Relaxed crystal structures

GdOI (P4/nmm), relaxed in r2SCAN+rVV10:
{"group": "P4/nmm", "origin": 2, "cell": {"a": 3.964, "c": 9.194}, "sites": [["Gd", "2c", 0.25, 0.25, 0.122], ["O", "2a", 0.75, 0.25, 0], ["I", "2c", 0.25, 0.25, 0.6741]]}

GdOBr (R-3m), relaxed in r2SCAN+rVV10:
{"group": "R-3m", "cell": {"a": 3.875, "c": 29.695}, "sites": [["Gd", "6c", 0, 0, 0.1182], ["O", "6c", 0, 0, 0.1955], ["Br", "6c", 0, 0, 0.3866]]}

GdOCl (R-3m), relaxed in r2SCAN:
{"group": "R-3m", "cell": {"a": 3.863, "c": 28.844}, "sites": [["Gd", "6c", 0, 0, 0.1165], ["O", "6c", 0, 0, 0.1962], ["Cl", "6c", 0, 0, 0.3897]]}

FeOCl (P-3m1), relaxed in r2SCAN+rVV10:
{"group": "P-3m1", "cell": {"a": 3.341, "c": 9.908}, "sites": [["Fe", "2d", "1/3", "2/3", 0.1331], ["O", "2d", "1/3", "2/3", 0.9073], ["Cl", "2d", "1/3", "2/3", 0.3483]]}

FeOF (Pmmn), relaxed in r2SCAN+rVV10:
{"group": "Pmmn", "origin": 2, "cell": {"a": 3.739, "b": 3.12, "c": 5.586}, "sites": [["Fe", "2b", 0.25, 0.75, 0.1704], ["O", "2a", 0.25, 0.25, 0.9176], ["F", "2a", 0.25, 0.25, 0.3835]]}

GdOI (R-3m), relaxed in r2SCAN+rVV10:
{"group": "R-3m", "cell": {"a": 3.951, "c": 32.094}, "sites": [["Gd", "6c", 0, 0, 0.1224], ["O", "6c", 0, 0, 0.1934], ["I", "6c", 0, 0, 0.3878]]}
